Relaxed structures from a DFT study of Te on Ta's site at the coherent twin boundary on (112) in Ta (Im-3m)

They can include metastable forms and reference structures, such as a clean host or a free molecule. Learned potentials proposed many of the starting structures, and made any amorphous part.

A guest at one site (Ta155Te), relaxed in r2SCAN with the slip held:
156
Lattice="0 -9.348 0 8.5867 4.674 0 0 0 35.1495" pbc="T T T"
Ta 0.505 -7.011 0.647
Ta 0.507 -2.337 0.638
Ta 3.365 -2.337 0.645
Ta 6.228 2.337 0.649
Ta 3.366 -7.011 0.652
Ta 6.223 -2.337 0.653
Ta 2.414 -4.677 1.993
Ta 5.278 -4.679 2.006
Ta 8.142 -4.678 1.99
Ta 2.414 0.003 1.993
Ta 5.278 0.005 2.006
Ta 8.142 0.004 1.99
Ta 1.448 -7.011 3.343
Ta 1.452 -2.337 3.335
Ta 7.17 -2.337 3.322
Ta 4.317 2.337 3.346
Ta 7.174 2.337 3.343
Ta 4.316 -2.337 3.352
Ta 0.484 -4.663 4.684
Ta 3.351 -4.681 4.706
Ta 6.21 -4.682 4.703
Ta 0.484 -0.011 4.684
Ta 3.351 0.007 4.706
Ta 6.21 0.008 4.703
Ta 2.391 -7.011 6.039
Ta 2.401 -2.337 6.014
Ta 8.079 -2.337 5.985
Ta 8.1 2.337 6.042
Ta 5.251 -2.337 6.058
Ta 5.224 2.337 6.067
Ta 1.437 -4.626 7.326
Ta 1.437 -0.048 7.326
Ta 4.271 -4.673 7.389
Ta 7.123 -4.7 7.358
Ta 4.271 -0.001 7.389
Ta 7.123 0.026 7.358
Te 0.535 -7.011 8.691
Ta 3.454 -7.011 8.818
Ta 0.565 -2.337 8.755
Ta 3.393 -2.337 8.764
Ta 6.246 -2.337 8.772
Ta 6.317 2.337 8.786
Ta 2.057 -4.685 10.12
Ta 4.887 -4.672 10.133
Ta 7.72 -4.675 10.126
Ta 2.057 0.011 10.12
Ta 4.887 -0.002 10.133
Ta 7.72 0.001 10.126
Ta 0.046 -7.011 11.53
Ta 0.013 -2.337 11.517
Ta 2.882 -2.337 11.535
Ta 5.756 -2.337 11.524
Ta 5.763 2.337 11.532
Ta 2.944 -7.011 11.595
Ta 0.979 -4.688 12.832
Ta 3.841 -4.657 12.845
Ta 6.713 -4.668 12.831
Ta 0.979 0.014 12.832
Ta 3.841 -0.017 12.845
Ta 6.713 -0.006 12.831
Ta 1.932 -7.011 14.209
Ta 1.928 -2.337 14.189
Ta 4.796 -2.337 14.193
Ta 7.663 -2.337 14.21
Ta 4.805 2.337 14.195
Ta 7.663 2.337 14.185
Ta 0.03 -4.673 15.536
Ta 2.89 -4.67 15.545
Ta 5.755 -4.671 15.534
Ta 0.03 -0.001 15.536
Ta 2.89 -0.004 15.545
Ta 5.755 -0.003 15.534
Ta 0.98 -7.011 16.885
Ta 3.841 -7.011 16.888
Ta 0.969 -2.337 16.888
Ta 3.832 -2.337 16.892
Ta 6.698 -2.337 16.886
Ta 6.696 2.337 16.879
Ta 1.92 -4.671 18.24
Ta 4.783 -4.673 18.239
Ta 7.643 -4.675 18.237
Ta 1.92 -0.003 18.24
Ta 4.783 -0.001 18.239
Ta 7.643 0.001 18.237
Ta 0.006 -7.011 19.585
Ta 2.867 -7.011 19.584
Ta 0.001 -2.337 19.587
Ta 2.866 -2.337 19.588
Ta 5.731 -2.337 19.582
Ta 5.726 2.337 19.585
Ta 0.955 -4.673 20.934
Ta 3.817 -4.674 20.935
Ta 6.68 -4.674 20.931
Ta 0.955 -0.001 20.934
Ta 3.817 0 20.935
Ta 6.68 0 20.931
Ta 1.914 -7.011 22.281
Ta 1.914 -2.337 22.283
Ta 4.778 -2.337 22.282
Ta 7.639 -2.337 22.281
Ta 4.775 2.337 22.284
Ta 7.637 2.337 22.283
Ta 0.018 -4.674 23.635
Ta 2.88 -4.675 23.635
Ta 5.742 -4.674 23.635
Ta 0.018 0 23.635
Ta 2.88 0.001 23.635
Ta 5.742 0 23.635
Ta 0.97 -7.011 24.94
Ta 3.831 -7.011 24.941
Ta 0.971 -2.337 24.94
Ta 3.834 -2.337 24.94
Ta 6.694 -2.337 24.941
Ta 6.694 2.337 24.941
Ta 1.83 -4.674 26.343
Ta 4.693 -4.674 26.344
Ta 7.555 -4.674 26.343
Ta 1.83 0 26.343
Ta 4.693 0 26.344
Ta 7.555 0 26.343
Ta 0.409 -7.011 27.69
Ta 3.273 -7.011 27.69
Ta 0.413 -2.337 27.689
Ta 3.275 -2.337 27.692
Ta 6.136 -2.337 27.692
Ta 6.136 2.337 27.692
Ta 2.421 -4.673 29.089
Ta 5.283 -4.674 29.091
Ta 8.145 -4.674 29.089
Ta 2.421 -0.001 29.089
Ta 5.283 0 29.091
Ta 8.145 0 29.089
Ta 1.474 -7.011 30.395
Ta 1.473 -2.337 30.395
Ta 4.336 -2.337 30.4
Ta 7.198 -2.337 30.399
Ta 4.336 2.337 30.396
Ta 7.197 2.337 30.395
Ta 0.508 -4.675 31.748
Ta 0.508 0.001 31.748
Ta 3.371 -4.674 31.751
Ta 6.233 -4.674 31.752
Ta 3.371 0 31.751
Ta 6.233 0 31.752
Ta 2.412 -7.011 33.099
Ta 2.412 -2.337 33.097
Ta 5.274 -2.337 33.103
Ta 8.137 -2.337 33.099
Ta 5.274 2.337 33.098
Ta 8.135 2.337 33.094
Ta 1.457 -4.675 34.442
Ta 4.319 -4.675 34.45
Ta 7.181 -4.675 34.445
Ta 1.457 0.001 34.442
Ta 4.319 0.001 34.45
Ta 7.181 0.001 34.445

A guest at one site (Ta155Te), relaxed in r2SCAN with the slip held:
156
Lattice="0 -9.348 0 8.5867 4.674 0 0 0 35.1495" pbc="T T T"
Ta 0.486 -7.005 0.636
Ta 3.345 -7.011 0.641
Ta 0.486 -2.343 0.636
Ta 3.345 -2.337 0.641
Ta 6.208 -2.329 0.656
Ta 6.208 2.329 0.656
Ta 2.4 -4.674 1.977
Ta 5.259 -4.674 1.992
Ta 8.113 -4.674 1.956
Ta 2.404 0 1.999
Ta 5.275 0 1.997
Ta 8.122 0 2.001
Ta 1.45 -6.994 3.327
Ta 1.45 -2.354 3.327
Ta 4.316 -2.33 3.351
Ta 7.179 -2.334 3.36
Ta 4.316 2.33 3.351
Ta 7.179 2.334 3.36
Ta 0.467 0 4.561
Ta 0.5 -4.674 4.703
Ta 3.395 -4.674 4.662
Ta 6.241 -4.674 4.705
Ta 3.359 0 4.697
Ta 6.205 0 4.708
Ta 2.446 -6.934 6.003
Ta 2.446 -2.414 6.003
Ta 8.139 -2.335 6.049
Ta 8.139 2.335 6.049
Ta 5.279 -2.348 6.069
Ta 5.279 2.348 6.069
Te 1.473 0 7.234
Ta 1.463 -4.674 7.37
Ta 4.309 -4.674 7.37
Ta 7.171 -4.674 7.404
Ta 4.388 0 7.362
Ta 7.215 0 7.368
Ta 0.614 -6.99 8.795
Ta 3.501 -6.972 8.78
Ta 0.614 -2.358 8.795
Ta 3.501 -2.376 8.78
Ta 6.347 -2.346 8.787
Ta 6.347 2.346 8.787
Ta 1.999 -4.674 10.123
Ta 1.953 0 10.133
Ta 4.866 0 10.094
Ta 7.738 0 10.122
Ta 4.841 -4.674 10.161
Ta 7.627 -4.674 10.238
Ta 2.835 -7.036 11.512
Ta 2.835 -2.311 11.512
Ta 5.703 -2.339 11.532
Ta 8.577 -2.334 11.517
Ta 5.703 2.339 11.532
Ta 8.577 2.334 11.517
Ta 0.94 -4.674 12.84
Ta 3.79 -4.674 12.849
Ta 0.954 0 12.832
Ta 3.823 0 12.812
Ta 6.674 0 12.84
Ta 6.65 -4.674 12.876
Ta 1.925 -7.011 14.186
Ta 1.925 -2.337 14.186
Ta 4.781 -2.331 14.196
Ta 7.648 -2.33 14.193
Ta 4.781 2.331 14.196
Ta 7.648 2.33 14.193
Ta 0.019 -4.674 15.545
Ta 2.883 -4.674 15.54
Ta 5.746 -4.674 15.542
Ta 0.027 0 15.535
Ta 2.892 0 15.53
Ta 5.747 0 15.544
Ta 0.983 -7.012 16.888
Ta 3.844 -7.013 16.89
Ta 0.983 -2.336 16.888
Ta 3.844 -2.335 16.89
Ta 6.709 -2.338 16.893
Ta 6.709 2.338 16.893
Ta 1.936 -4.674 18.235
Ta 4.802 -4.674 18.237
Ta 7.664 -4.674 18.241
Ta 1.936 0 18.234
Ta 4.797 0 18.241
Ta 7.659 0 18.243
Ta 0.028 -7.011 19.587
Ta 2.89 -7.011 19.583
Ta 0.028 -2.337 19.587
Ta 2.89 -2.337 19.583
Ta 5.753 -2.336 19.587
Ta 5.753 2.336 19.587
Ta 0.983 -4.674 20.934
Ta 3.845 -4.674 20.933
Ta 6.707 -4.674 20.934
Ta 0.983 0 20.934
Ta 3.845 0 20.936
Ta 6.708 0 20.937
Ta 1.942 -7.011 22.281
Ta 1.942 -2.337 22.281
Ta 4.804 -2.337 22.283
Ta 7.666 -2.337 22.284
Ta 4.804 2.337 22.283
Ta 7.666 2.337 22.284
Ta 0.044 -4.674 23.636
Ta 2.906 -4.674 23.634
Ta 5.768 -4.674 23.636
Ta 0.044 0 23.636
Ta 2.906 0 23.634
Ta 5.768 0 23.638
Ta 0.993 -7.01 24.942
Ta 3.856 -7.011 24.942
Ta 0.993 -2.338 24.942
Ta 3.856 -2.337 24.942
Ta 6.717 -2.338 24.945
Ta 6.717 2.338 24.945
Ta 1.842 -4.674 26.342
Ta 4.705 -4.674 26.343
Ta 7.568 -4.674 26.343
Ta 1.841 0 26.339
Ta 4.704 0 26.343
Ta 7.565 0 26.343
Ta 0.395 -7.011 27.687
Ta 3.258 -7.012 27.687
Ta 0.395 -2.337 27.687
Ta 3.258 -2.336 27.687
Ta 6.119 -2.337 27.69
Ta 6.119 2.337 27.69
Ta 2.397 -4.674 29.09
Ta 5.26 -4.674 29.095
Ta 8.121 -4.674 29.096
Ta 2.399 0 29.087
Ta 5.26 0 29.092
Ta 8.123 0 29.091
Ta 1.444 -7.012 30.394
Ta 1.444 -2.336 30.394
Ta 4.307 -2.335 30.398
Ta 7.169 -2.337 30.4
Ta 4.307 2.335 30.398
Ta 7.169 2.337 30.4
Ta 0.477 -4.674 31.746
Ta 3.341 -4.674 31.746
Ta 0.48 0 31.748
Ta 3.341 0 31.749
Ta 6.201 0 31.749
Ta 6.203 -4.674 31.754
Ta 2.383 -7.011 33.091
Ta 2.383 -2.337 33.091
Ta 5.244 -2.335 33.1
Ta 8.107 -2.337 33.096
Ta 5.244 2.335 33.1
Ta 8.107 2.337 33.096
Ta 1.431 -4.674 34.437
Ta 4.292 -4.674 34.442
Ta 1.435 0 34.446
Ta 7.153 0 34.448
Ta 7.151 -4.674 34.458
Ta 4.294 0 34.456

A guest at one site (Ta155Te), relaxed in r2SCAN with the slip held:
156
Lattice="0 -9.348 0 8.5867 4.674 0 0 0 35.1495" pbc="T T T"
Ta 0.491 -7.011 0.62
Ta 3.358 -7.011 0.647
Ta 0.493 -2.337 0.65
Ta 3.354 -2.337 0.641
Ta 6.222 2.337 0.633
Ta 6.217 -2.337 0.652
Ta 2.4 -4.668 1.994
Ta 5.265 -4.678 2.001
Ta 8.132 -4.67 1.996
Ta 2.4 -0.006 1.994
Ta 5.265 0.004 2.001
Ta 8.132 -0.004 1.996
Ta 1.435 -7.011 3.284
Ta 1.439 -2.337 3.349
Ta 4.329 -2.337 3.315
Ta 4.321 2.337 3.333
Ta 7.156 2.337 3.333
Ta 7.185 -2.337 3.356
Ta 0.482 -4.665 4.681
Ta 6.229 -4.669 4.699
Ta 3.387 -4.623 4.668
Ta 3.387 -0.051 4.668
Ta 0.482 -0.009 4.681
Ta 6.229 -0.005 4.699
Ta 2.384 -2.337 6.047
Ta 8.146 2.337 6.048
Te 2.422 -7.011 6.068
Ta 5.22 -2.337 6.056
Ta 8.072 -2.337 6.065
Ta 5.325 2.337 6.05
Ta 4.288 -4.682 7.381
Ta 7.155 -4.671 7.367
Ta 1.411 -4.621 7.381
Ta 1.411 -0.053 7.381
Ta 4.288 0.008 7.381
Ta 7.155 -0.003 7.367
Ta 0.562 -7.011 8.78
Ta 3.488 -7.011 8.843
Ta 0.575 -2.337 8.807
Ta 3.459 -2.337 8.769
Ta 6.326 -2.337 8.784
Ta 6.315 2.337 8.774
Ta 2.023 -4.672 10.124
Ta 4.891 -4.674 10.123
Ta 7.752 -4.676 10.126
Ta 2.023 -0.002 10.124
Ta 4.891 0 10.123
Ta 7.752 0.002 10.126
Ta 0.01 -7.011 11.523
Ta 2.88 -7.011 11.544
Ta 0.012 -2.337 11.546
Ta 2.872 -2.337 11.526
Ta 5.734 -2.337 11.532
Ta 5.732 2.337 11.528
Ta 0.966 -4.673 12.836
Ta 3.83 -4.672 12.835
Ta 6.689 -4.673 12.838
Ta 0.966 -0.001 12.836
Ta 3.83 -0.002 12.835
Ta 6.689 -0.001 12.838
Ta 1.933 -7.011 14.186
Ta 1.932 -2.337 14.19
Ta 4.793 -2.337 14.189
Ta 7.657 -2.337 14.188
Ta 4.793 2.337 14.189
Ta 7.653 2.337 14.19
Ta 0.023 -4.674 15.538
Ta 2.885 -4.674 15.54
Ta 5.748 -4.673 15.54
Ta 0.023 0 15.538
Ta 2.885 0 15.54
Ta 5.748 -0.001 15.54
Ta 0.977 -7.011 16.885
Ta 3.837 -7.011 16.889
Ta 0.977 -2.337 16.888
Ta 3.838 -2.337 16.886
Ta 6.702 -2.337 16.888
Ta 6.7 2.337 16.887
Ta 1.925 -4.674 18.234
Ta 4.788 -4.674 18.235
Ta 7.65 -4.674 18.235
Ta 1.925 0 18.234
Ta 4.788 0 18.235
Ta 7.65 0 18.235
Ta 0.01 -7.011 19.583
Ta 2.872 -7.011 19.584
Ta 0.011 -2.337 19.584
Ta 2.873 -2.337 19.585
Ta 5.735 -2.337 19.584
Ta 5.735 2.337 19.585
Ta 0.965 -4.674 20.932
Ta 3.827 -4.674 20.933
Ta 6.689 -4.674 20.933
Ta 0.965 0 20.932
Ta 3.827 0 20.933
Ta 6.689 0 20.933
Ta 1.923 -7.011 22.28
Ta 1.923 -2.337 22.28
Ta 4.786 -2.337 22.28
Ta 7.648 -2.337 22.28
Ta 4.785 2.337 22.281
Ta 7.647 2.337 22.28
Ta 0.026 -4.674 23.633
Ta 2.888 -4.674 23.633
Ta 5.751 -4.674 23.634
Ta 0.026 0 23.633
Ta 2.888 0 23.633
Ta 5.751 0 23.634
Ta 0.977 -7.011 24.939
Ta 3.839 -7.011 24.94
Ta 0.978 -2.337 24.938
Ta 3.84 -2.337 24.94
Ta 6.701 -2.337 24.94
Ta 6.703 2.337 24.94
Ta 1.834 -4.674 26.34
Ta 4.697 -4.674 26.342
Ta 7.559 -4.674 26.341
Ta 1.834 0 26.34
Ta 4.697 0 26.342
Ta 7.559 0 26.341
Ta 0.405 -7.011 27.69
Ta 3.268 -7.011 27.688
Ta 0.406 -2.337 27.686
Ta 3.268 -2.337 27.688
Ta 6.13 -2.337 27.689
Ta 6.13 2.337 27.687
Ta 2.412 -4.674 29.088
Ta 5.274 -4.674 29.09
Ta 8.136 -4.674 29.09
Ta 2.412 0 29.088
Ta 5.274 0 29.09
Ta 8.136 0 29.09
Ta 1.464 -7.011 30.394
Ta 1.461 -2.337 30.392
Ta 4.325 -2.337 30.395
Ta 7.188 -2.337 30.398
Ta 4.326 2.337 30.396
Ta 7.186 2.337 30.394
Ta 0.498 -4.674 31.745
Ta 3.361 -4.674 31.745
Ta 6.222 -4.674 31.746
Ta 0.498 0 31.745
Ta 3.361 0 31.745
Ta 6.222 0 31.746
Ta 2.405 -7.011 33.101
Ta 2.403 -2.337 33.093
Ta 5.261 -2.337 33.092
Ta 8.121 -2.337 33.103
Ta 5.265 2.337 33.1
Ta 8.125 2.337 33.099
Ta 1.446 -4.67 34.444
Ta 4.307 -4.675 34.444
Ta 1.446 -0.004 34.444
Ta 4.307 0.001 34.444
Ta 7.171 -4.677 34.452
Ta 7.171 0.003 34.452

A guest at one site (Ta155Te), relaxed in r2SCAN with the slip held:
156
Lattice="0 -9.348 0 8.5867 4.674 0 0 0 35.1495" pbc="T T T"
Ta 0.484 -7.004 0.642
Ta 3.385 -6.957 0.622
Ta 3.385 -2.391 0.622
Ta 0.484 -2.344 0.642
Ta 6.226 -2.342 0.656
Ta 6.226 2.342 0.656
Ta 2.407 -4.674 2.004
Ta 5.24 -4.674 2.008
Ta 8.062 -4.674 2.006
Te 2.41 0 2.001
Ta 5.339 0 1.999
Ta 8.164 0 2.001
Ta 1.423 -6.958 3.386
Ta 1.423 -2.39 3.386
Ta 4.322 -2.342 3.367
Ta 7.17 -2.335 3.353
Ta 4.322 2.342 3.367
Ta 7.17 2.335 3.353
Ta 0.478 -4.674 4.738
Ta 3.368 -4.674 4.704
Ta 6.237 -4.674 4.721
Ta 0.488 0 4.717
Ta 6.214 0 4.706
Ta 3.376 0 4.778
Ta 2.398 -7.005 6.064
Ta 2.398 -2.343 6.064
Ta 5.255 -2.339 6.06
Ta 8.119 -2.341 6.06
Ta 5.255 2.339 6.06
Ta 8.119 2.341 6.06
Ta 1.442 -4.674 7.381
Ta 4.305 -4.674 7.367
Ta 7.158 -4.674 7.38
Ta 1.446 0 7.366
Ta 4.308 0 7.396
Ta 7.167 0 7.369
Ta 0.582 -7.011 8.776
Ta 3.443 -7.01 8.776
Ta 0.582 -2.337 8.776
Ta 3.443 -2.338 8.776
Ta 6.307 -2.341 8.769
Ta 6.307 2.341 8.769
Ta 2.017 -4.674 10.126
Ta 4.88 -4.674 10.119
Ta 7.741 -4.674 10.121
Ta 2.016 0 10.116
Ta 4.883 0 10.125
Ta 7.744 0 10.12
Ta 0.01 -7.01 11.524
Ta 2.873 -7.012 11.526
Ta 0.01 -2.338 11.524
Ta 2.873 -2.336 11.526
Ta 5.735 -2.34 11.526
Ta 5.735 2.34 11.526
Ta 0.962 -4.674 12.832
Ta 3.824 -4.674 12.832
Ta 6.686 -4.674 12.833
Ta 0.962 0 12.829
Ta 3.825 0 12.832
Ta 6.686 0 12.829
Ta 1.927 -7.011 14.184
Ta 1.927 -2.337 14.184
Ta 4.789 -2.337 14.184
Ta 7.651 -2.337 14.183
Ta 4.789 2.337 14.184
Ta 7.651 2.337 14.183
Ta 0.023 -4.674 15.533
Ta 2.885 -4.674 15.534
Ta 5.748 -4.674 15.534
Ta 0.023 0 15.532
Ta 2.885 0 15.533
Ta 5.748 0 15.533
Ta 0.977 -7.012 16.881
Ta 3.84 -7.011 16.882
Ta 0.977 -2.336 16.881
Ta 3.84 -2.337 16.882
Ta 6.702 -2.337 16.881
Ta 6.702 2.337 16.881
Ta 1.926 -4.674 18.231
Ta 4.788 -4.674 18.231
Ta 7.651 -4.674 18.231
Ta 1.926 0 18.231
Ta 4.789 0 18.231
Ta 7.651 0 18.23
Ta 0.013 -7.011 19.58
Ta 2.875 -7.012 19.58
Ta 0.013 -2.337 19.58
Ta 2.875 -2.336 19.58
Ta 5.738 -2.337 19.58
Ta 5.738 2.337 19.58
Ta 0.968 -4.674 20.928
Ta 3.83 -4.674 20.928
Ta 6.692 -4.674 20.928
Ta 0.968 0 20.929
Ta 3.83 0 20.929
Ta 6.692 0 20.927
Ta 1.926 -7.011 22.277
Ta 1.926 -2.337 22.277
Ta 4.788 -2.337 22.277
Ta 7.651 -2.337 22.277
Ta 4.788 2.337 22.277
Ta 7.651 2.337 22.277
Ta 0.03 -4.674 23.63
Ta 2.892 -4.674 23.631
Ta 5.754 -4.674 23.63
Ta 0.028 0 23.632
Ta 2.891 0 23.63
Ta 5.754 0 23.629
Ta 0.979 -7.012 24.937
Ta 3.842 -7.012 24.936
Ta 0.979 -2.336 24.937
Ta 3.842 -2.336 24.936
Ta 6.704 -2.338 24.936
Ta 6.704 2.338 24.936
Ta 1.833 -4.674 26.337
Ta 4.696 -4.674 26.337
Ta 7.562 -4.674 26.342
Ta 1.838 0 26.338
Ta 4.699 0 26.339
Ta 7.559 0 26.336
Ta 0.407 -7.011 27.685
Ta 3.268 -7.012 27.684
Ta 0.407 -2.337 27.685
Ta 3.268 -2.336 27.684
Ta 6.131 -2.336 27.684
Ta 6.131 2.336 27.684
Ta 2.415 -4.674 29.085
Ta 5.275 -4.674 29.082
Ta 8.135 -4.674 29.094
Ta 2.416 0 29.091
Ta 5.278 0 29.09
Ta 8.14 0 29.089
Ta 1.463 -7.008 30.394
Ta 1.463 -2.34 30.394
Ta 4.325 -2.335 30.393
Ta 7.189 -2.334 30.398
Ta 4.325 2.335 30.393
Ta 7.189 2.334 30.398
Ta 3.356 -4.674 31.745
Ta 6.218 -4.674 31.749
Ta 0.49 0 31.724
Ta 6.227 0 31.737
Ta 0.494 -4.674 31.751
Ta 3.36 0 31.752
Ta 2.395 -7.004 33.098
Ta 2.395 -2.344 33.098
Ta 5.261 -2.334 33.102
Ta 8.125 -2.337 33.101
Ta 5.261 2.334 33.102
Ta 8.125 2.337 33.101
Ta 4.324 -4.674 34.421
Ta 1.425 0 34.382
Ta 4.315 0 34.44
Ta 7.145 0 34.438
Ta 1.434 -4.674 34.455
Ta 7.174 -4.674 34.451

A guest at one site (Ta155Te), relaxed in r2SCAN with the slip held:
156
Lattice="0 -9.348 0 8.5867 4.674 0 0 0 35.1495" pbc="T T T"
Te 0.495 -7.011 0.655
Ta 3.423 -7.011 0.653
Ta 0.495 -2.337 0.655
Ta 3.329 -2.337 0.658
Ta 6.154 -2.337 0.657
Ta 6.249 2.337 0.652
Ta 2.417 -4.665 2.013
Ta 5.263 -4.678 2.003
Ta 8.105 -4.729 2.039
Ta 2.417 -0.009 2.013
Ta 5.263 0.004 2.003
Ta 8.105 0.055 2.039
Ta 1.474 -7.011 3.421
Ta 1.465 -2.337 3.355
Ta 4.338 -2.337 3.372
Ta 7.175 -2.337 3.364
Ta 4.315 2.337 3.359
Ta 7.163 2.337 3.39
Ta 0.504 -4.669 4.712
Ta 3.361 -4.672 4.706
Ta 6.223 -4.671 4.704
Ta 0.504 -0.005 4.712
Ta 3.361 -0.002 4.706
Ta 6.223 -0.003 4.704
Ta 2.402 -7.011 6.086
Ta 2.396 -2.337 6.06
Ta 5.249 -2.337 6.072
Ta 8.118 -2.337 6.06
Ta 5.261 2.337 6.062
Ta 8.122 2.337 6.07
Ta 1.444 -4.671 7.374
Ta 4.306 -4.67 7.366
Ta 7.17 -4.672 7.372
Ta 1.444 -0.003 7.374
Ta 4.306 -0.004 7.366
Ta 7.17 -0.002 7.372
Ta 0.583 -7.011 8.769
Ta 3.451 -7.011 8.768
Ta 0.586 -2.337 8.776
Ta 3.447 -2.337 8.769
Ta 6.308 -2.337 8.767
Ta 6.313 2.337 8.778
Ta 2.016 -4.673 10.125
Ta 4.879 -4.672 10.12
Ta 7.741 -4.673 10.121
Ta 2.016 -0.001 10.125
Ta 4.879 -0.002 10.12
Ta 7.741 -0.001 10.121
Ta 0.012 -7.011 11.522
Ta 2.873 -7.011 11.523
Ta 0.009 -2.337 11.523
Ta 2.871 -2.337 11.524
Ta 5.734 -2.337 11.523
Ta 5.734 2.337 11.522
Ta 0.96 -4.674 12.83
Ta 3.822 -4.673 12.829
Ta 6.685 -4.674 12.829
Ta 0.96 0 12.83
Ta 3.822 -0.001 12.829
Ta 6.685 0 12.829
Ta 1.926 -7.011 14.183
Ta 1.926 -2.337 14.183
Ta 4.788 -2.337 14.183
Ta 7.65 -2.337 14.182
Ta 4.788 2.337 14.182
Ta 7.651 2.337 14.183
Ta 0.022 -4.674 15.531
Ta 2.884 -4.674 15.532
Ta 5.746 -4.674 15.531
Ta 0.022 0 15.531
Ta 2.884 0 15.532
Ta 5.746 0 15.531
Ta 0.977 -7.011 16.88
Ta 3.839 -7.011 16.88
Ta 0.977 -2.337 16.88
Ta 3.84 -2.337 16.88
Ta 6.701 -2.337 16.88
Ta 6.701 2.337 16.879
Ta 1.926 -4.674 18.23
Ta 4.789 -4.674 18.229
Ta 7.651 -4.674 18.229
Ta 1.926 0 18.23
Ta 4.789 0 18.229
Ta 7.651 0 18.229
Ta 0.014 -7.011 19.579
Ta 2.876 -7.011 19.579
Ta 0.014 -2.337 19.579
Ta 2.876 -2.337 19.579
Ta 5.738 -2.337 19.579
Ta 5.738 2.337 19.578
Ta 0.969 -4.674 20.927
Ta 3.831 -4.674 20.927
Ta 6.693 -4.674 20.927
Ta 0.969 0 20.927
Ta 3.831 0 20.927
Ta 6.693 0 20.927
Ta 1.927 -7.011 22.277
Ta 1.927 -2.337 22.276
Ta 4.789 -2.337 22.277
Ta 7.651 -2.337 22.276
Ta 4.79 2.337 22.276
Ta 7.652 2.337 22.276
Ta 0.031 -4.674 23.629
Ta 2.893 -4.674 23.63
Ta 5.756 -4.675 23.63
Ta 0.031 0 23.629
Ta 2.893 0 23.63
Ta 5.756 0.001 23.63
Ta 0.979 -7.011 24.937
Ta 3.843 -7.011 24.936
Ta 0.982 -2.337 24.935
Ta 3.844 -2.337 24.937
Ta 6.705 -2.337 24.936
Ta 6.706 2.337 24.935
Ta 1.837 -4.675 26.337
Ta 4.698 -4.676 26.339
Ta 7.561 -4.675 26.334
Ta 1.837 0.001 26.337
Ta 4.698 0.002 26.339
Ta 7.561 0.001 26.334
Ta 0.408 -7.011 27.69
Ta 3.269 -7.011 27.692
Ta 0.405 -2.337 27.683
Ta 3.264 -2.337 27.68
Ta 6.126 -2.337 27.691
Ta 6.13 2.337 27.689
Ta 2.408 -4.676 29.087
Ta 5.271 -4.678 29.093
Ta 8.133 -4.677 29.084
Ta 2.408 0.002 29.087
Ta 5.271 0.004 29.093
Ta 8.133 0.003 29.084
Ta 1.46 -7.011 30.399
Ta 1.455 -2.337 30.389
Ta 4.317 -2.337 30.396
Ta 7.175 -2.337 30.372
Ta 4.328 2.337 30.387
Ta 7.182 2.337 30.399
Ta 0.487 -4.669 31.746
Ta 0.487 -0.005 31.746
Ta 3.354 -4.677 31.755
Ta 6.217 -4.676 31.753
Ta 3.354 0.003 31.755
Ta 6.217 0.002 31.753
Ta 8.104 -2.337 33.038
Ta 2.402 -7.011 33.095
Ta 2.414 -2.337 33.069
Ta 5.263 -2.337 33.1
Ta 5.239 2.337 33.087
Ta 8.112 2.337 33.104
Ta 7.16 -4.683 34.446
Ta 1.473 -4.619 34.42
Ta 1.473 -0.055 34.42
Ta 7.16 0.009 34.446
Ta 4.314 -4.67 34.456
Ta 4.314 -0.004 34.456
